Relaxed structures: amorphous Al80Li20 oxide

A learned potential made each cell by melting and quenching, and DFT then relaxed it at 0 K.

A cell of the glass, with its volume free (Al35Li9O57), relaxed in r2SCAN+rVV10:
101
Lattice="10.2893 0 0 0 10.2893 0 0 0 10.2893" pbc="T T T"
Li 8.736 4.651 0.184
O 4.721 7.129 0.238
O 7.49 6.359 0.275
Al 0.742 3.725 0.409
O 5.364 4.501 0.539
O 4.003 9.758 0.453
Al 10.159 0.891 0.638
O 9.611 2.544 0.601
Li 1.078 6.722 0.643
O 9.272 9.5 0.602
Al 5.402 0.704 1.04
O 4.566 2.284 0.992
O 2.407 3.628 1.107
Al 4.747 8.377 1.369
Li 1.546 9.101 1.528
O 6.37 9.114 1.482
Al 6.014 3.364 1.724
O 6.83 1.789 1.845
Al 8.108 8.992 1.828
Li 2.867 1.636 1.906
O 7.754 4.315 1.873
O 0.933 0.603 1.989
Al 7.494 6.111 2.035
O 0.402 4.34 2.254
O 1.14 7.372 2.502
O 8.622 7.442 2.64
Al 9.167 3.836 2.947
Al 2.131 4.129 2.856
O 6.061 6.445 2.927
O 3.786 8.304 2.853
O 4.583 0.626 2.987
O 3.324 5.509 2.959
O 8.536 10.148 3.059
Al 7.641 1.314 3.275
O 5.496 3.673 3.446
Al 2.635 7.076 3.361
Al 10.252 0.653 3.472
O 9.156 2.169 3.504
O 3.017 2.705 3.503
Al 4.936 5.37 3.707
Al 10.126 7.643 3.683
Al 4.671 2.127 4.017
Al 4.231 9.553 4.048
O 8.425 4.677 4.277
O 0.271 9.26 4.293
O 6.538 1.517 4.623
Li 6.362 7.451 4.572
O 1.106 1.304 4.682
O 1.59 4.285 4.7
Li 7.022 3.459 4.864
O 5.673 9.112 4.893
O 10.073 6.556 5.117
O 2.367 7.054 5.058
Al 2.217 2.622 5.156
O 4.993 5.962 5.349
O 3.05 9.632 5.298
Al 1.403 10.019 5.433
Al 1.358 5.768 5.598
Al 6.5 0.093 5.701
O 4.024 2.07 5.682
Al 8.663 5.593 5.703
O 8.112 9.692 6.066
O 7.51 6.879 6.24
Li 3.493 8.004 6.3
O 6.972 4.29 6.471
Al 6.08 5.767 6.656
O 1.901 2.675 6.893
O 0.616 0.117 6.962
Al 9.193 0.504 7
O 8.723 2.113 7.134
O 5.821 0.686 7.239
O 9.273 4.98 7.271
O 1.516 5.471 7.335
Al 8.097 8.237 7.338
Al 4.246 1.607 7.423
Al 8.136 3.633 7.608
Al 2.377 3.989 8.096
Al 1.441 1.441 8.168
O 9.644 7.615 8.21
O 3.504 7.981 8.186
O 3.03 0.516 8.251
Al 0.058 5.927 8.312
O 5.563 5.874 8.32
O 6.614 8.469 8.258
O 8.62 9.907 8.42
O 4.016 3.03 8.48
Al 6.771 10.176 8.554
Al 4.038 6.571 9.041
O 1.341 2.983 9.168
O 7.544 3.887 9.223
O 3.104 5.124 9.341
Al 10.136 9.094 9.296
Al 2.99 9.285 9.256
O 0.558 0.503 9.39
Al 6.47 5.198 9.689
O 6.426 0.82 9.893
Li 6.465 7.78 9.925
O 1.468 8.491 9.934
O 0.155 5.308 9.951
Li 7.747 2.196 10.233
Al 3.855 3.625 10.262

A cell of the glass, with its volume free (Al35Li9O57), relaxed in r2SCAN+rVV10:
101
Lattice="10.4523 0 0 0 10.4523 0 0 0 10.4523" pbc="T T T"
Al 3.435 9.299 0.019
O 5.226 5.466 0.133
Al 2.05 1.363 0.194
Al 1.332 6.812 0.261
O 5.359 2.791 0.581
O 6.774 10.374 0.597
Al 3.915 6.365 0.792
Al 7.226 8.662 0.852
Al 6.555 1.623 1.079
O 2.416 5.528 1.12
O 10.358 0.027 1.391
O 0.052 7.061 1.472
Li 8.835 6.273 1.621
O 3.986 9.661 1.673
O 2.663 1.566 1.835
O 7.776 2.339 2.145
O 7.347 7.593 2.228
Li 5.04 3.432 2.252
O 4.514 7.009 2.346
O 2.023 8.265 2.747
Al 3.97 0.606 2.836
O 5.541 1.409 2.767
Li 2.255 5.354 2.913
Al 6.118 6.559 2.917
Al 7.706 3.824 3.019
O 6.244 4.804 2.968
Al 0.509 7.614 3.024
Al 9.759 10.438 2.976
Al 3.657 8.394 3.13
Al 1.714 2.118 3.21
O 9.075 4.856 3.183
O 1.39 3.79 3.406
O 8.078 10.399 3.381
Al 7.013 1.262 3.766
O 0.278 1.247 3.856
O 10.125 8.897 3.905
Al 0.032 4.56 4.141
Li 7.546 8.54 4.059
O 4.326 9.74 4.121
O 3.06 1.58 4.244
O 0.738 6.268 4.332
O 7.374 2.874 4.543
O 6.076 7.027 4.594
O 3.298 7.463 4.883
Li 6.036 5.005 4.962
O 6.502 0.418 5.408
O 9.954 3.358 5.476
Al 10.431 1.585 5.585
Al 1.757 7.084 5.586
Al 9.786 8.961 5.639
Al 4.949 10.093 5.71
Al 4.807 7.19 5.756
Al 8.24 3.494 5.931
O 8.328 8.098 5.86
O 9.341 0.213 6.04
Al 2.871 1.82 5.976
O 7.6 5.078 6.163
O 4.627 5.593 6.433
O 2.792 3.442 6.491
O 0.694 8.22 6.501
O 1.323 1.242 6.603
Al 7.694 0.474 6.695
O 4.065 0.76 6.741
O 5.126 8.646 6.728
Al 8.04 6.687 6.802
O 7.91 2.2 7.092
O 1.972 6.163 7.084
Al 3.247 4.905 7.264
Li 6.116 5.224 7.328
O 9.474 6.282 7.738
O 6.706 6.966 7.961
Al 0.641 6.978 8.053
O 7.193 10.013 8.142
Li 1.108 10.441 8.071
Li 2.133 2.877 8.295
Al 5.924 8.644 8.43
Al 4.449 0.983 8.497
O 5.648 2.233 8.535
Al 7.336 2.886 8.66
O 9.168 3.578 8.832
O 3.472 4.371 8.915
O 6.556 4.453 8.861
O 4.573 9.761 9.127
O 9.849 0.433 9.156
Al 9.45 5.263 9.236
O 3.111 1.69 9.304
O 0.638 8.094 9.411
O 0.719 5.617 9.473
Al 5.002 3.791 9.644
Al 8.064 0.007 9.684
Al 9.734 2.148 9.732
Al 6.658 6.14 9.701
O 7.929 1.813 9.997
O 6.168 7.89 10.108
O 1.856 10.112 10.209
O 0.835 2.592 10.329
Li 1.898 4.295 10.268
O 8.263 5.848 10.349
O 3.04 7.598 10.349
O 8.721 8.96 10.391
Al 0.038 9.509 10.37

A cell of the glass, with its volume free (Al34Li8O55), relaxed in r2SCAN+rVV10:
97
Lattice="10.2256 0 0 0 10.2256 0 0 0 10.2256" pbc="T T T"
O 7.503 2.365 0.06
O 2.128 4.165 0.294
O 4.503 4.641 0.292
O 7.174 5.457 0.33
O 5.173 7.469 0.29
O 2.542 7.765 0.272
Al 7.933 3.981 0.719
O 0.957 1.812 0.904
Al 0.655 3.494 0.902
Li 7.554 7.183 0.968
Al 1.148 8.464 1.069
O 5.908 0.198 1.225
O 8.787 0.454 1.476
Al 7.25 1.419 1.601
Al 3.29 4.431 1.613
Al 3.923 7.333 1.587
Li 2.73 1.525 1.96
O 0.253 7.317 2.047
Al 0.218 0.807 2.071
O 2.717 6.045 2.223
O 7.534 3.228 2.288
O 3.95 8.921 2.312
O 1.464 9.733 2.294
O 0.487 4.191 2.497
O 2.947 3.205 2.815
O 7.611 7.635 2.783
Al 0.909 5.858 2.924
Al 5.263 10.102 2.873
O 4.881 6.522 3.121
O 6.643 1.117 3.329
Al 9.247 7.756 3.327
O 3.824 0.73 3.588
O 0.532 1.649 3.619
Al 2.737 9.426 3.613
Al 6.824 2.841 3.845
Al 6.302 7.267 3.878
Al 1.435 3.336 3.974
O 9.732 6.254 4.08
O 9.491 9.321 4.089
Al 3.415 6.24 4.22
O 5.78 8.998 4.24
Li 7.693 9.975 4.237
O 1.892 5.197 4.372
O 5.265 3.208 4.53
O 2.722 7.847 4.503
Al 0.283 0.352 4.814
Al 4.033 2.008 4.814
O 1.843 9.922 5.137
O 7.774 2.96 5.246
O 0.197 3.723 5.33
O 6.829 6.413 5.305
O 2.559 2.691 5.525
Al 0.039 5.472 5.529
Li 5.701 4.773 5.61
O 4.05 5.81 5.824
Al 5.682 9.587 5.934
Li 6.653 1.747 6.096
Al 9.218 2.742 6.108
Al 1.76 8.379 6.104
O 7.315 10.13 6.118
O 4.747 0.893 6.174
O 9.647 1.023 6.156
Li 2.517 4.772 6.214
O 0.98 6.767 6.267
O 5.422 8.144 6.848
Al 6.884 7.028 6.936
Al 8.792 9.752 7.019
O 9.258 5.507 7.058
O 0.24 8.94 7.114
Al 2.252 2.376 7.294
Al 4.271 6.809 7.259
O 8.269 7.972 7.404
Al 9.888 7.205 7.485
O 2.839 8.043 7.567
O 6.457 2.14 7.829
O 2.157 0.822 7.921
O 9.128 3.073 7.852
Al 4.898 1.433 7.982
O 1.525 3.899 7.958
O 5.869 6.058 8.062
O 3.83 2.861 8.154
Al 10.074 4.574 8.426
Li 0.644 0.108 8.538
O 3.347 5.839 8.512
Li 3.179 9.681 8.465
O 8.715 0.427 8.622
Al 7.945 2.038 8.634
O 0.497 6.417 8.893
Al 2.134 7.041 8.933
O 4.919 10.171 8.926
Al 3.144 4.194 9.093
Al 5.66 5.84 9.822
O 7.44 8.692 10.069
O 0.199 9.192 10.081
Al 5.78 9.209 10.12
Al 8.794 9.723 10.138
O 9.566 4.165 10.178

A cell of the glass, with its volume free (Al35Li9O57), relaxed in r2SCAN+rVV10:
101
Lattice="10.3152 0 0 0 10.3152 0 0 0 10.3152" pbc="T T T"
O 0.621 6.069 0
O 7.035 8.478 0.248
Al 5.717 2.721 0.271
Li 4.061 8.322 0.254
O 6.695 1.214 0.669
Li 9.696 2.283 0.664
O 1.518 3.452 0.656
Li 8.967 5.731 0.676
Al 1.297 9.593 0.667
O 2.3 8.141 1.024
O 2.541 0.596 1.239
Al 1.381 6.722 1.493
O 6.213 3.365 1.832
Al 6.431 8.043 1.867
O 4.877 8.867 1.919
O 5.934 6.388 1.989
O 0.269 9.897 2.149
Al 6.513 1.664 2.431
Al 1.34 3.724 2.382
O 8.42 5.124 2.396
O 2.28 5.451 2.39
Al 3.952 10.283 2.359
O 10.278 2.377 2.454
Li 4.122 6.868 2.545
Al 6.686 4.936 2.563
O 0.084 7.136 2.587
Al 1.379 0.972 2.802
O 7.848 8.418 2.928
Al 9.651 8.642 2.904
O 5.073 1.047 3.08
O 2.364 2.546 3.25
O 7.857 1.145 3.407
O 2.666 10.1 3.535
O 0.669 4.505 3.926
Al 9.29 5.103 3.903
Al 9.322 2.049 3.966
O 6.235 4.724 4.243
Al 2.235 5.492 4.27
O 3.72 6.514 4.422
O 0.625 1.171 4.465
O 8.665 3.581 4.657
Al 7.762 7.988 4.668
O 9.594 8.888 4.767
Al 1.858 2.702 4.954
O 8.922 6.518 4.997
Al 7.294 0.789 5.145
O 6.26 7.216 5.055
Al 2.917 10.129 5.225
Al 5.181 5.82 5.269
O 6.394 2.173 5.526
O 2.782 4.21 5.501
O 1.489 6.612 5.458
Al 7.047 3.808 5.648
O 7.042 9.434 5.632
Al 0.016 0.01 5.698
O 8.916 1.121 5.69
Li 4.579 2.291 5.668
Al 0.003 7.457 5.714
O 2.757 1.398 5.914
O 1.585 9.12 5.866
O 4.143 9.112 5.889
Al 2.927 7.611 5.995
O 0.894 2.953 6.441
Al 5.692 8.305 6.376
Li 9.358 2.955 6.538
O 5.641 4.631 6.543
O 4.447 6.89 6.751
O 8.09 4.2 7.123
Al 1.98 4.268 7.219
Li 8.248 6.334 7.276
O 0.381 0.405 7.419
O 9.81 7.65 7.374
Al 1.712 1.621 7.459
O 4.559 2.251 7.527
Li 8.112 9.072 7.464
O 6.785 7.846 7.701
Al 4.981 3.85 7.933
O 0.789 5.289 8.035
O 2.346 7.478 7.992
Li 1.874 9.303 7.963
O 3.49 4.802 8.189
Al 3.795 6.519 8.343
O 2.649 0.588 8.659
Al 4.331 1.044 8.709
O 1.75 2.954 8.662
Al 0.661 7.059 8.67
O 8.299 0 8.887
Al 7.925 4.306 8.854
O 5.39 10.065 8.994
Al 9.995 10.307 8.994
O 6.252 3.686 9.227
Al 6.591 7.226 9.325
O 7.818 5.98 9.38
O 0.498 8.796 9.517
Al 0.671 4.302 9.586
O 4.881 6.933 9.59
O 9.309 3.716 9.756
Al 6.881 10.13 9.865
O 0.549 0.941 10.181
Al 2.223 1.919 10.18
O 4.118 2.164 10.16

A cell of the glass, with its volume free (Al35Li9O57), relaxed in r2SCAN+rVV10:
101
Lattice="10.2599 0 0 0 10.2599 0 0 0 10.2599" pbc="T T T"
Al 1.973 5.948 0.084
O 9.971 8.996 0.294
Al 1.434 3.01 0.466
O 3.211 2.978 0.458
O 3.476 10.205 0.495
Al 4.365 6.953 0.721
Al 7.456 5.328 0.884
O 1.188 4.76 1.12
O 2.566 7.228 1.132
Al 6.862 8.454 1.143
O 6.201 10.137 1.146
O 6.221 6.6 1.284
Al 2.33 0.786 1.619
O 9.291 0.819 1.625
Al 4.638 9.89 1.837
O 6.918 4.034 1.933
O 8.854 5.792 1.965
Li 7.365 1.014 2.1
O 1.4 2.201 2.103
Li 2.892 4.299 2.087
Al 9.814 9.313 2.181
O 1.414 9.661 2.171
O 4.878 8.197 2.293
O 8.105 8.505 2.438
Al 1.859 8.009 2.5
O 9.451 3.42 2.589
Li 5.261 3.744 2.569
Al 0.193 4.928 2.638
O 4.265 5.499 2.75
O 3.686 0.744 2.832
O 0.159 7.672 2.926
Al 10.128 1.838 2.971
Al 5.596 6.652 3.118
Al 8.056 4.4 3.261
Al 8.745 7.028 3.414
O 1.764 4.84 3.568
O 9.882 0.131 3.86
O 7.137 6.084 3.91
O 2.622 7.644 3.998
O 7.189 0.716 4.081
O 5.216 2.688 4.079
Al 3.289 6.044 4.205
O 9.52 5.369 4.259
Al 3.977 1.476 4.405
O 0.532 2.368 4.605
Li 0.922 8.38 4.665
Al 8.399 9.943 4.744
O 7.847 3.462 4.795
O 5.011 6.802 4.839
Al 6.644 2.151 4.913
Al 1.646 3.778 4.974
O 8.637 8.173 4.996
Li 4.061 8.564 5.091
O 4.523 0.172 5.386
O 3.021 2.645 5.402
Al 0.477 0.868 5.579
O 2.997 5.13 5.671
O 1.627 9.863 5.652
Al 6.392 6.102 5.837
Al 9.07 4.339 5.862
O 8.988 0.518 6.202
Al 4.03 3.887 6.314
O 0.815 7.406 6.342
O 0.614 4.265 6.438
O 8.26 5.846 6.448
Al 9.338 7.285 6.359
O 5.707 4.518 6.452
O 6.074 1.976 6.657
Li 1.784 5.929 6.945
Al 1.978 8.683 6.857
Al 4.952 0.585 7.012
O 3.577 8.065 6.974
O 0.653 1.699 7.226
O 8.393 3.258 7.321
O 6.266 6.993 7.435
Al 9.151 1.659 7.552
Al 6.61 3.419 7.618
Al 1.382 3.204 7.727
O 5.896 9.648 7.831
O 3.122 3.7 7.883
O 9.038 7.896 7.986
Al 4.995 8.113 7.98
O 3.637 0.836 8.131
O 1.473 9.163 8.507
Li 7.664 9.616 8.521
Al 7.598 6.97 8.644
O 8.732 0.866 9.003
O 5.717 3.505 9.074
Al 0.17 8.089 9.124
Al 2.535 0.153 9.237
O 0.647 3.516 9.244
O 0.838 6.473 9.162
Li 9.764 4.982 9.265
Al 4.072 3.82 9.451
O 7.955 5.481 9.485
Li 5.284 10.076 9.644
O 4.656 8.058 9.679
O 7.375 8.241 9.792
O 3.685 5.493 10.021
O 1.277 1.098 10.146
Al 9.834 0.492 10.25

A cell of the glass, with its volume free (Al34Li8O55), relaxed in r2SCAN+rVV10:
97
Lattice="10.1101 0 0 0 10.1101 0 0 0 10.1101" pbc="T T T"
O 8.507 0.535 0.026
O 3.603 0.949 0.158
Al 1.854 0.762 0.257
Li 5.887 4.325 0.275
O 1.092 4.613 0.421
O 6.222 2.401 0.784
O 8.913 3.196 0.83
O 8.52 6.096 0.777
O 4.422 8.013 0.88
Al 9.67 4.826 1.187
Al 3.999 6.293 1.298
Al 4.743 1.675 1.358
O 7.255 8.49 1.441
Al 1.728 8.259 1.542
Li 9.433 0.046 1.602
O 1.04 1.161 1.724
Al 7.638 2.345 1.789
O 5.275 5.301 1.833
O 0.003 8.3 1.78
Li 2.083 3.397 1.965
Al 5.596 8.731 1.965
O 2.451 6.679 2.073
Al 8.628 7.255 2.208
O 3.939 2.856 2.307
O 5.207 0.298 2.449
O 9.946 5.719 2.748
O 8.314 1.081 2.794
O 2.489 9.303 2.809
O 7.373 3.509 3.135
Al 6.291 4.941 3.169
Al 1.556 0.703 3.317
O 7.356 6.33 3.367
Al 1.444 5.887 3.506
O 5.078 7.887 3.46
Li 0.293 8.388 3.74
O 2.409 4.411 3.76
O 8.594 8.304 3.901
O 0.114 3.062 4.049
Al 3.813 3.256 4.035
Al 3.347 8.218 4.049
Al 8.439 0.021 4.192
Al 5.29 0.353 4.227
O 2.573 1.744 4.229
Al 8.558 2.887 4.398
O 1.747 7.445 4.359
Al 6.868 7.787 4.351
O 0.324 0.004 4.454
O 5.156 4.687 4.554
Li 8.967 5.559 4.566
O 6.723 9.588 4.61
O 4.987 1.926 4.917
O 3.859 9.654 5.093
Al 1.282 3.768 5.161
O 0.784 5.518 5.3
O 8.263 1.421 5.364
O 8.067 4.057 5.669
Al 5.069 6.033 5.732
O 3.688 7.178 5.72
Al 3.387 1.343 5.81
Li 6.278 3.084 5.92
O 6.439 7.096 5.902
O 3.138 3.266 5.998
Al 1.781 6.769 6.176
Al 0.792 9.911 6.175
O 1.795 1.127 6.673
O 1.802 8.566 6.688
O 0.497 3.446 6.808
Al 3.617 8.791 6.779
Al 8.3 0.963 7.051
O 9.481 9.799 7.115
Al 8.956 4.01 7.181
Li 7.178 8.412 7.169
O 4.642 5.298 7.264
O 4.044 0.359 7.385
O 6.859 0.174 7.477
Al 4.054 3.675 7.474
Al 1.486 2.43 7.792
O 5.399 2.647 7.791
O 1.774 6.114 7.798
O 8.567 2.428 8.044
Al 5.509 0.945 8.207
O 8.82 5.31 8.254
O 4.221 8.066 8.295
Li 9.881 8.457 8.404
O 2.687 3.486 8.559
Al 4.704 6.399 8.652
O 8.054 8.056 8.877
O 0.82 1.649 9.227
Al 2.029 5.085 9.151
O 6.201 5.983 9.339
Al 7.881 6.335 9.257
Al 9.227 2.023 9.635
Al 3.977 9.215 9.723
O 5.695 9.921 9.683
O 3.562 5.714 9.809
Al 7.393 9.317 9.907
O 2.098 9.088 10.092
